Relaxed crystal structures

Cu3AsS4 (Pmn21), relaxed in r2SCANh:
{"group": "Pmn2_1", "cell": {"a": 7.365, "b": 6.41, "c": 6.128}, "sites": [["Cu", "2a", 0, 0.1566, 0], ["Cu", "4b", 0.2488, 0.3274, 0.5055], ["As", "2a", 0, 0.8287, 0.4983], ["S", "2a", 0, 0.1521, 0.3733], ["S", "2a", 0, 0.8252, 0.8601], ["S", "4b", 0.246, 0.6637, 0.3766]]}

BiCu24As7S32 (Cm), relaxed in r2SCANh:
{"group": "Im", "cell": {"a": 12.304, "b": 14.806, "c": 12.874, "beta": 90.05}, "sites": [["Bi", "2a", 0.2508, 0, 0.417], ["As", "2a", 0.7521, 0, 0.4142], ["As", "2a", 0.2483, 0, 0.9164], ["As", "2a", 0.7484, 0, 0.9143], ["As", "4b", 0.4993, 0.2499, 0.0857], ["As", "4b", 0.9983, 0.2507, 0.0849], ["Cu", "2a", 0.0011, 0, 0.0768], ["Cu", "2a", 0.499, 0, 0.0783], ["Cu", "2a", 0.9969, 0, 0.5813], ["Cu", "2a", 0.5058, 0, 0.581], ["Cu", "4b", 0.2492, 0.2532, 0.4215], ["Cu", "4b", 0.751, 0.2495, 0.4225], ["Cu", "4b", 0.2529, 0.1275, 0.1597], ["Cu", "4b", 0.753, 0.1241, 0.1606], ["Cu", "4b", 0.2522, 0.1266, 0.6704], ["Cu", "4b", 0.7528, 0.1249, 0.6656], ["Cu", "4b", 0.9999, 0.1273, 0.3339], ["Cu", "4b", 0.51, 0.1271, 0.3338], ["Cu", "4b", 0.0013, 0.1265, 0.8378], ["Cu", "4b", 0.5016, 0.1252, 0.8365], ["S", "2a", 0.1878, 0, 0.078], ["S", "2a", 0.6856, 0, 0.0753], ["S", "2a", 0.18, 0, 0.5982], ["S", "2a", 0.6921, 0, 0.5767], ["S", "4b", 0.4359, 0.2484, 0.4237], ["S", "4b", 0.9363, 0.2508, 0.4248], ["S", "2a", 0.4535, 0, 0.412], ["S", "2a", 0.9333, 0, 0.4128], ["S", "2a", 0.4287, 0, 0.9128], ["S", "2a", 0.9291, 0, 0.9117], ["S", "4b", 0.1786, 0.2529, 0.0856], ["S", "4b", 0.6801, 0.2505, 0.0877], ["S", "4b", 0.1828, 0.137, 0.323], ["S", "4b", 0.6945, 0.1233, 0.3303], ["S", "4b", 0.1866, 0.1237, 0.8372], ["S", "4b", 0.6872, 0.1214, 0.8324], ["S", "4b", 0.439, 0.1274, 0.1679], ["S", "4b", 0.9376, 0.1272, 0.1651], ["S", "4b", 0.438, 0.1269, 0.6682], ["S", "4b", 0.9375, 0.1289, 0.6695]]}

PbCu23GeAs7S32 (Cm), relaxed in r2SCAN:
{"group": "Im", "cell": {"a": 12.327, "b": 14.899, "c": 12.989, "beta": 91.1}, "sites": [["Pb", "2a", 0.2418, 0, 0.4189], ["As", "2a", 0.7557, 0, 0.4123], ["As", "2a", 0.2457, 0, 0.9196], ["As", "2a", 0.7437, 0, 0.9136], ["As", "4b", 0.4979, 0.2502, 0.0854], ["As", "4b", 1.0025, 0.2464, 0.079], ["Cu", "2a", 0.0013, 0, 0.0757], ["Cu", "2a", 0.5014, 0, 0.0887], ["Cu", "2a", 0.9796, 0, 0.5738], ["Ge", "2a", 0.4971, 0, 0.602], ["Cu", "4b", 0.2531, 0.2502, 0.4252], ["Cu", "4b", 0.7517, 0.2455, 0.4139], ["Cu", "4b", 0.2551, 0.1268, 0.1613], ["Cu", "4b", 0.7543, 0.1271, 0.1532], ["Cu", "4b", 0.2378, 0.1199, 0.6741], ["Cu", "4b", 0.744, 0.136, 0.6728], ["Cu", "4b", 1.0024, 0.1299, 0.3269], ["Cu", "4b", 0.5134, 0.1269, 0.3383], ["Cu", "4b", -0.0038, 0.1224, 0.8305], ["Cu", "4b", 0.4971, 0.1224, 0.8435], ["S", "2a", 0.1868, 0, 0.0822], ["S", "2a", 0.687, 0, 0.0771], ["S", "2a", 0.1633, 0, 0.5966], ["S", "2a", 0.6702, 0, 0.6261], ["S", "4b", 0.4379, 0.2516, 0.4165], ["S", "4b", 0.9359, 0.2489, 0.4201], ["S", "2a", 0.4578, 0, 0.4259], ["S", "2a", 0.9408, 0, 0.3989], ["S", "2a", 0.4284, 0, 0.9256], ["S", "2a", 0.9283, 0, 0.9113], ["S", "4b", 0.1862, 0.2475, 0.076], ["S", "4b", 0.6821, 0.2549, 0.0872], ["S", "4b", 0.1857, 0.1401, 0.3206], ["S", "4b", 0.697, 0.1238, 0.319], ["S", "4b", 0.1811, 0.1254, 0.8389], ["S", "4b", 0.6817, 0.1282, 0.8416], ["S", "4b", 0.4395, 0.1256, 0.1726], ["S", "4b", 0.9379, 0.1229, 0.1606], ["S", "4b", 0.4201, 0.1169, 0.6819], ["S", "4b", 0.9275, 0.126, 0.6655]]}

Cu24As7S32I (Cm), relaxed in r2SCANh:
{"group": "Im", "cell": {"a": 12.325, "b": 14.79, "c": 12.881, "beta": 90.22}, "sites": [["I", "2a", 0.2623, 0, 0.4346], ["As", "2a", 0.7517, 0, 0.4141], ["As", "2a", 0.2483, 0, 0.9178], ["As", "2a", 0.7483, 0, 0.9139], ["As", "4b", 0.4995, 0.25, 0.0853], ["As", "4b", 0.9983, 0.251, 0.0849], ["Cu", "2a", 0.0022, 0, 0.0766], ["Cu", "2a", 0.4991, 0, 0.0789], ["Cu", "2a", 0.9919, 0, 0.5826], ["Cu", "2a", 0.5075, 0, 0.5786], ["Cu", "4b", 0.248, 0.2497, 0.4192], ["Cu", "4b", 0.7522, 0.2496, 0.424], ["Cu", "4b", 0.2525, 0.1278, 0.1641], ["Cu", "4b", 0.7532, 0.1243, 0.1595], ["Cu", "4b", 0.2519, 0.1262, 0.6712], ["Cu", "4b", 0.7518, 0.1256, 0.6668], ["Cu", "4b", 1.002, 0.1251, 0.3329], ["Cu", "4b", 0.5126, 0.1301, 0.3334], ["Cu", "4b", 0.0018, 0.1265, 0.838], ["Cu", "4b", 0.501, 0.1252, 0.8363], ["S", "2a", 0.1887, 0, 0.0793], ["S", "2a", 0.6856, 0, 0.0749], ["S", "2a", 0.1705, 0, 0.6091], ["S", "2a", 0.694, 0, 0.5774], ["S", "4b", 0.4353, 0.2484, 0.4236], ["S", "4b", 0.9368, 0.25, 0.4244], ["S", "2a", 0.465, 0, 0.4075], ["S", "2a", 0.9328, 0, 0.4131], ["S", "2a", 0.4285, 0, 0.9131], ["S", "2a", 0.929, 0, 0.9115], ["S", "4b", 0.1785, 0.2525, 0.0859], ["S", "4b", 0.6802, 0.2512, 0.0871], ["S", "4b", 0.1803, 0.137, 0.3223], ["S", "4b", 0.6969, 0.1243, 0.3296], ["S", "4b", 0.1867, 0.1242, 0.8391], ["S", "4b", 0.6868, 0.1221, 0.833], ["S", "4b", 0.4396, 0.1279, 0.1679], ["S", "4b", 0.9374, 0.1271, 0.1645], ["S", "4b", 0.4376, 0.1259, 0.6675], ["S", "4b", 0.9361, 0.13, 0.6702]]}

Cu23ZnAs7PoS32 (Cm), relaxed in r2SCANh:
{"group": "Im", "cell": {"a": 12.355, "b": 14.826, "c": 12.89, "beta": 89.95}, "sites": [["Po", "2a", 0.2514, 0, 0.4141], ["As", "2a", 0.7525, 0, 0.4109], ["As", "2a", 0.2479, 0, 0.9175], ["As", "2a", 0.7484, 0, 0.9136], ["As", "4b", 0.4993, 0.2496, 0.0863], ["As", "4b", 0.9999, 0.2488, 0.0825], ["Cu", "2a", 0.0019, 0, 0.0772], ["Cu", "2a", 0.4984, 0, 0.0801], ["Cu", "2a", 0.9933, 0, 0.582], ["Zn", "2a", 0.5099, 0, 0.5803], ["Cu", "4b", 0.2507, 0.2516, 0.4237], ["Cu", "4b", 0.7516, 0.2508, 0.4212], ["Cu", "4b", 0.2529, 0.1276, 0.1617], ["Cu", "4b", 0.7528, 0.124, 0.1579], ["Cu", "4b", 0.2515, 0.1252, 0.6685], ["Cu", "4b", 0.7527, 0.1283, 0.6688], ["Cu", "4b", 0.9962, 0.1278, 0.3335], ["Cu", "4b", 0.5134, 0.1306, 0.3321], ["Cu", "4b", 0.0023, 0.1256, 0.837], ["Cu", "4b", 0.5022, 0.1247, 0.8388], ["S", "2a", 0.1882, 0, 0.0796], ["S", "2a", 0.685, 0, 0.0745], ["S", "2a", 0.1757, 0, 0.5977], ["S", "2a", 0.7003, 0, 0.5796], ["S", "4b", 0.4361, 0.2486, 0.4225], ["S", "4b", 0.9358, 0.2512, 0.426], ["S", "2a", 0.4674, 0, 0.4103], ["S", "2a", 0.9326, 0, 0.4125], ["S", "2a", 0.4281, 0, 0.9141], ["S", "2a", 0.9289, 0, 0.9119], ["S", "4b", 0.179, 0.2527, 0.0835], ["S", "4b", 0.6798, 0.2509, 0.0886], ["S", "4b", 0.1774, 0.1413, 0.3222], ["S", "4b", 0.6982, 0.1249, 0.3284], ["S", "4b", 0.1871, 0.1231, 0.8369], ["S", "4b", 0.6872, 0.1224, 0.8343], ["S", "4b", 0.4386, 0.1275, 0.1692], ["S", "4b", 0.9367, 0.1275, 0.1642], ["S", "4b", 0.4371, 0.1287, 0.6701], ["S", "4b", 0.9369, 0.1295, 0.6698]]}

Cu23ZnAs7PoS32 (Cm), relaxed in HSE06:
{"group": "Im", "cell": {"a": 12.43, "b": 14.937, "c": 12.981, "beta": 89.93}, "sites": [["Po", "2a", 0.251, 0, 0.4135], ["As", "2a", 0.7527, 0, 0.4111], ["As", "2a", 0.2477, 0, 0.9175], ["As", "2a", 0.7482, 0, 0.9137], ["As", "4b", 0.499, 0.2494, 0.0875], ["As", "4b", 0.9994, 0.2492, 0.0836], ["Cu", "2a", 0.0016, 0, 0.0755], ["Cu", "2a", 0.4979, 0, 0.0783], ["Cu", "2a", 0.9934, 0, 0.5809], ["Zn", "2a", 0.51, 0, 0.5787], ["Cu", "4b", 0.2494, 0.2513, 0.4255], ["Cu", "4b", 0.751, 0.2513, 0.4237], ["Cu", "4b", 0.2525, 0.1272, 0.1623], ["Cu", "4b", 0.7527, 0.1235, 0.1578], ["Cu", "4b", 0.2509, 0.1246, 0.6683], ["Cu", "4b", 0.753, 0.1282, 0.6687], ["Cu", "4b", 0.9961, 0.1283, 0.3347], ["Cu", "4b", 0.514, 0.1304, 0.3333], ["Cu", "4b", 0.002, 0.1262, 0.8384], ["Cu", "4b", 0.5024, 0.1253, 0.8403], ["S", "2a", 0.1888, 0, 0.0777], ["S", "2a", 0.6856, 0, 0.0728], ["S", "2a", 0.1764, 0, 0.5954], ["S", "2a", 0.7007, 0, 0.5772], ["S", "4b", 0.4365, 0.2483, 0.4254], ["S", "4b", 0.9362, 0.2513, 0.429], ["S", "2a", 0.4659, 0, 0.4102], ["S", "2a", 0.9306, 0, 0.4122], ["S", "2a", 0.4259, 0, 0.9131], ["S", "2a", 0.9266, 0, 0.9112], ["S", "4b", 0.1765, 0.2527, 0.0852], ["S", "4b", 0.6774, 0.2506, 0.0904], ["S", "4b", 0.1779, 0.1401, 0.3237], ["S", "4b", 0.6996, 0.1232, 0.3302], ["S", "4b", 0.1879, 0.1216, 0.8381], ["S", "4b", 0.6881, 0.121, 0.8353], ["S", "4b", 0.4397, 0.1288, 0.169], ["S", "4b", 0.9375, 0.1294, 0.1639], ["S", "4b", 0.4384, 0.1297, 0.6693], ["S", "4b", 0.9379, 0.131, 0.6697]]}

Cu23ZnThAs7S32 (Cm), relaxed in r2SCANh:
{"group": "Im", "cell": {"a": 12.277, "b": 14.891, "c": 12.945, "beta": 89.94}, "sites": [["Th", "2a", 0.2196, 0, 0.4133], ["As", "2a", 0.7518, 0, 0.4103], ["As", "2a", 0.2473, 0, 0.9168], ["As", "2a", 0.7481, 0, 0.9135], ["As", "4b", 0.4982, 0.2497, 0.0865], ["As", "4b", 1.0005, 0.2486, 0.0827], ["Cu", "2a", 0.0001, 0, 0.0772], ["Cu", "2a", 0.4983, 0, 0.078], ["Cu", "2a", 0.9985, 0, 0.5799], ["Zn", "2a", 0.502, 0, 0.5754], ["Cu", "4b", 0.2521, 0.2552, 0.4272], ["Cu", "4b", 0.7516, 0.2479, 0.4199], ["Cu", "4b", 0.2521, 0.1273, 0.1564], ["Cu", "4b", 0.7519, 0.1234, 0.1591], ["Cu", "4b", 0.2528, 0.1292, 0.6721], ["Cu", "4b", 0.751, 0.1265, 0.6682], ["Cu", "4b", 1.0015, 0.1256, 0.3344], ["Cu", "4b", 0.5062, 0.1271, 0.3334], ["Cu", "4b", 0.0013, 0.1255, 0.8368], ["Cu", "4b", 0.5015, 0.1254, 0.8394], ["S", "2a", 0.1878, 0, 0.0791], ["S", "2a", 0.6854, 0, 0.0741], ["S", "2a", 0.1794, 0, 0.6114], ["S", "2a", 0.6952, 0, 0.5763], ["S", "4b", 0.4367, 0.2489, 0.4231], ["S", "4b", 0.9363, 0.2503, 0.4258], ["S", "2a", 0.4408, 0, 0.4103], ["S", "2a", 0.9388, 0, 0.4131], ["S", "2a", 0.4284, 0, 0.9127], ["S", "2a", 0.9294, 0, 0.9117], ["S", "4b", 0.1798, 0.2548, 0.0812], ["S", "4b", 0.68, 0.2503, 0.0893], ["S", "4b", 0.1813, 0.1517, 0.3162], ["S", "4b", 0.6933, 0.1225, 0.3288], ["S", "4b", 0.1868, 0.1245, 0.8399], ["S", "4b", 0.6876, 0.1212, 0.8345], ["S", "4b", 0.4384, 0.127, 0.1675], ["S", "4b", 0.9369, 0.1277, 0.1647], ["S", "4b", 0.4381, 0.1297, 0.6703], ["S", "4b", 0.9362, 0.1297, 0.6697]]}

BiCu23GaAs7S32 (Cm), relaxed in r2SCANh:
{"group": "Im", "cell": {"a": 12.336, "b": 14.801, "c": 12.915, "beta": 89.85}, "sites": [["Bi", "2a", 0.2697, 0, 0.414], ["As", "2a", 0.7299, 0, 0.4095], ["As", "2a", 0.247, 0, 0.9179], ["As", "2a", 0.7481, 0, 0.9136], ["As", "4b", 0.5001, 0.249, 0.0869], ["As", "4b", 1.0021, 0.2477, 0.0803], ["Cu", "2a", 0.0018, 0, 0.0766], ["Cu", "2a", 0.4988, 0, 0.0818], ["Cu", "2a", 0.9878, 0, 0.5752], ["Ga", "2a", 0.5192, 0, 0.5865], ["Cu", "4b", 0.2477, 0.2476, 0.4225], ["Cu", "4b", 0.7538, 0.2521, 0.4204], ["Cu", "4b", 0.2516, 0.1268, 0.1653], ["Cu", "4b", 0.7549, 0.1254, 0.1531], ["Cu", "4b", 0.2494, 0.119, 0.6665], ["Cu", "4b", 0.7542, 0.1329, 0.6732], ["Cu", "4b", 0.9929, 0.123, 0.337], ["Cu", "4b", 0.5163, 0.137, 0.3298], ["Cu", "4b", 0.0027, 0.1258, 0.836], ["Cu", "4b", 0.5011, 0.1241, 0.8394], ["S", "2a", 0.1877, 0, 0.0795], ["S", "2a", 0.686, 0, 0.0746], ["S", "2a", 0.1716, 0, 0.5861], ["S", "2a", 0.7044, 0, 0.5947], ["S", "4b", 0.4341, 0.2487, 0.4222], ["S", "4b", 0.9376, 0.251, 0.4266], ["S", "2a", 0.5133, 0, 0.4139], ["S", "2a", 0.9171, 0, 0.4124], ["S", "2a", 0.4275, 0, 0.9164], ["S", "2a", 0.9291, 0, 0.9119], ["S", "4b", 0.1811, 0.2513, 0.0826], ["S", "4b", 0.6804, 0.253, 0.0886], ["S", "4b", 0.1762, 0.1325, 0.3263], ["S", "4b", 0.7019, 0.1319, 0.3219], ["S", "4b", 0.1881, 0.1225, 0.8356], ["S", "4b", 0.6862, 0.1241, 0.8373], ["S", "4b", 0.4373, 0.1267, 0.1702], ["S", "4b", 0.9387, 0.1288, 0.1649], ["S", "4b", 0.4364, 0.1251, 0.6694], ["S", "4b", 0.9378, 0.1298, 0.6695]]}

BiCu23GaAs6PS32 (Cm), relaxed in r2SCANh:
{"group": "Im", "cell": {"a": 12.366, "b": 14.803, "c": 12.848, "beta": 89.52}, "sites": [["Bi", "2a", 0.2488, 0, 0.3967], ["P", "2a", 0.753, 0, 0.408], ["As", "2a", 0.2472, 0, 0.9172], ["As", "2a", 0.7481, 0, 0.9122], ["As", "4b", 0.4993, 0.2489, 0.0878], ["As", "4b", 1.001, 0.2474, 0.0806], ["Cu", "2a", 0.0022, 0, 0.0774], ["Cu", "2a", 0.4958, 0, 0.0824], ["Cu", "2a", 0.9933, 0, 0.5817], ["Ga", "2a", 0.514, 0, 0.5797], ["Cu", "4b", 0.2511, 0.2499, 0.4268], ["Cu", "4b", 0.752, 0.2517, 0.4186], ["Cu", "4b", 0.2505, 0.1287, 0.1634], ["Cu", "4b", 0.7523, 0.122, 0.1567], ["Cu", "4b", 0.2521, 0.1204, 0.6624], ["Cu", "4b", 0.7529, 0.1301, 0.668], ["Cu", "4b", 0.9897, 0.129, 0.3351], ["Cu", "4b", 0.5146, 0.1302, 0.3343], ["Cu", "4b", 0.0033, 0.1249, 0.8355], ["Cu", "4b", 0.5035, 0.1236, 0.8397], ["S", "2a", 0.1879, 0, 0.0808], ["S", "2a", 0.6822, 0, 0.0735], ["S", "2a", 0.1761, 0, 0.5839], ["S", "2a", 0.7033, 0, 0.5726], ["S", "4b", 0.4359, 0.2487, 0.4215], ["S", "4b", 0.9346, 0.2534, 0.4274], ["S", "2a", 0.4703, 0, 0.4161], ["S", "2a", 0.9207, 0, 0.4129], ["S", "2a", 0.4271, 0, 0.9161], ["S", "2a", 0.9289, 0, 0.9123], ["S", "4b", 0.1791, 0.253, 0.08], ["S", "4b", 0.6798, 0.2502, 0.0919], ["S", "4b", 0.1695, 0.148, 0.3211], ["S", "4b", 0.7017, 0.1168, 0.3329], ["S", "4b", 0.1881, 0.1226, 0.8331], ["S", "4b", 0.688, 0.1233, 0.8344], ["S", "4b", 0.4371, 0.1272, 0.1726], ["S", "4b", 0.9345, 0.1279, 0.1642], ["S", "4b", 0.4385, 0.1249, 0.6699], ["S", "4b", 0.9362, 0.129, 0.6694]]}

Cu24As7S32At (Cm), relaxed in r2SCANh:
{"group": "Im", "cell": {"a": 12.323, "b": 14.816, "c": 12.887, "beta": 90.04}, "sites": [["At", "2a", 0.2552, 0, 0.4207], ["As", "2a", 0.7525, 0, 0.4142], ["As", "2a", 0.2483, 0, 0.9176], ["As", "2a", 0.7483, 0, 0.9139], ["As", "4b", 0.4993, 0.25, 0.0858], ["As", "4b", 0.9984, 0.251, 0.0847], ["Cu", "2a", 0.0018, 0, 0.0766], ["Cu", "2a", 0.4985, 0, 0.0789], ["Cu", "2a", 0.9947, 0, 0.5821], ["Cu", "2a", 0.5082, 0, 0.582], ["Cu", "4b", 0.2496, 0.252, 0.4217], ["Cu", "4b", 0.7514, 0.2497, 0.4223], ["Cu", "4b", 0.2526, 0.1286, 0.1611], ["Cu", "4b", 0.7527, 0.124, 0.159], ["Cu", "4b", 0.2525, 0.1264, 0.671], ["Cu", "4b", 0.7523, 0.1256, 0.6668], ["Cu", "4b", 0.9988, 0.1272, 0.3329], ["Cu", "4b", 0.5123, 0.1285, 0.3333], ["Cu", "4b", 0.0015, 0.1265, 0.838], ["Cu", "4b", 0.5014, 0.125, 0.8367], ["S", "2a", 0.1884, 0, 0.0795], ["S", "2a", 0.6851, 0, 0.0748], ["S", "2a", 0.1748, 0, 0.606], ["S", "2a", 0.6945, 0, 0.5776], ["S", "4b", 0.4359, 0.2481, 0.4234], ["S", "4b", 0.936, 0.2509, 0.4251], ["S", "2a", 0.4642, 0, 0.4118], ["S", "2a", 0.9339, 0, 0.4128], ["S", "2a", 0.4285, 0, 0.9132], ["S", "2a", 0.929, 0, 0.9115], ["S", "4b", 0.1783, 0.2535, 0.0845], ["S", "4b", 0.6801, 0.251, 0.0879], ["S", "4b", 0.1784, 0.1421, 0.3203], ["S", "4b", 0.6968, 0.1236, 0.3295], ["S", "4b", 0.1866, 0.1237, 0.8386], ["S", "4b", 0.687, 0.1218, 0.8331], ["S", "4b", 0.4389, 0.1277, 0.1683], ["S", "4b", 0.937, 0.1272, 0.164], ["S", "4b", 0.438, 0.1265, 0.6682], ["S", "4b", 0.9368, 0.1295, 0.67]]}

Cu23ZnAs7PoS32 (P1), relaxed in r2SCANh:
{"group": "P1", "cell": {"a": 12.305, "b": 11.622, "c": 12.901, "alpha": 56.26, "beta": 90.05, "gamma": 58.06}, "sites": [["Po", "1a", 0.2484, -0.0027, 0.4148], ["Zn", "1a", 0.1224, 0.2504, 0.5469], ["As", "1a", 0.7525, 0.0012, 0.4136], ["As", "1a", 0.2513, -0.0049, 0.9212], ["As", "1a", 0.7478, -0.0003, 0.9135], ["As", "1a", 0.2494, 0.4998, 0.8362], ["As", "1a", 0.7457, 0.4995, 0.3365], ["As", "1a", 0.7483, 0.5011, 0.8342], ["As", "1a", 0.247, 0.503, 0.3314], ["Cu", "1a", 0.0009, 0.0017, 0.0755], ["Cu", "1a", 0.4989, 0.0008, 0.078], ["Cu", "1a", 0.9925, 0.0012, 0.5822], ["Cu", "1a", 0.5079, -0.0048, 0.5815], ["Cu", "1a", 0.9992, 0.506, 0.1699], ["Cu", "1a", 0.5049, 0.4933, 0.6778], ["Cu", "1a", 0.504, 0.496, 0.1742], ["Cu", "1a", -0.0016, 0.508, 0.6702], ["Cu", "1a", 0.1252, 0.256, 0.0314], ["Cu", "1a", 0.3808, 0.743, 0.2873], ["Cu", "1a", 0.6287, 0.2484, 0.035], ["Cu", "1a", 0.8751, 0.7563, 0.2823], ["Cu", "1a", 0.383, 0.7415, 0.802], ["Cu", "1a", 0.6251, 0.2487, 0.5426], ["Cu", "1a", 0.8764, 0.7497, 0.7918], ["Cu", "1a", 0.873, 0.2534, 0.2065], ["Cu", "1a", 0.1261, 0.7461, 0.4605], ["Cu", "1a", 0.3827, 0.2558, 0.2047], ["Cu", "1a", 0.6367, 0.7462, 0.4604], ["Cu", "1a", 0.8718, 0.254, 0.7116], ["Cu", "1a", 0.1268, 0.7483, 0.9631], ["Cu", "1a", 0.3763, 0.2499, 0.7139], ["Cu", "1a", 0.6274, 0.7487, 0.9624], ["S", "1a", 0.1886, 0.0002, 0.0798], ["S", "1a", 0.6852, 0.0012, 0.074], ["S", "1a", 0.1777, -0.0045, 0.6095], ["S", "1a", 0.6929, -0.0007, 0.5771], ["S", "1a", 0.4535, 0.0016, 0.4093], ["S", "1a", 0.9355, -0.0002, 0.413], ["S", "1a", 0.43, -0.0016, 0.9136], ["S", "1a", 0.929, -0.0004, 0.9117], ["S", "1a", 0.1888, 0.4964, 0.1741], ["S", "1a", 0.684, 0.5052, 0.671], ["S", "1a", 0.6866, 0.5004, 0.1744], ["S", "1a", 0.1871, 0.4992, 0.6755], ["S", "1a", 0.9249, 0.5075, 0.8313], ["S", "1a", 0.4322, 0.4914, 0.338], ["S", "1a", 0.4296, 0.502, 0.8376], ["S", "1a", 0.927, 0.5053, 0.3346], ["S", "1a", 0.0394, 0.2848, 0.1786], ["S", "1a", 0.3252, 0.711, 0.4643], ["S", "1a", 0.5732, 0.2455, 0.2065], ["S", "1a", 0.8171, 0.7565, 0.4519], ["S", "1a", 0.0597, 0.2505, 0.7192], ["S", "1a", 0.3107, 0.7512, 0.9644], ["S", "1a", 0.5654, 0.2434, 0.7123], ["S", "1a", 0.8093, 0.7564, 0.9554], ["S", "1a", 0.3114, 0.2555, 0.0401], ["S", "1a", 0.5667, 0.7443, 0.2959], ["S", "1a", 0.8098, 0.2553, 0.0368], ["S", "1a", 0.0643, 0.7461, 0.2915], ["S", "1a", 0.3135, 0.2541, 0.541], ["S", "1a", 0.5661, 0.7446, 0.7962], ["S", "1a", 0.8054, 0.2593, 0.541], ["S", "1a", 0.0664, 0.7395, 0.8]]}
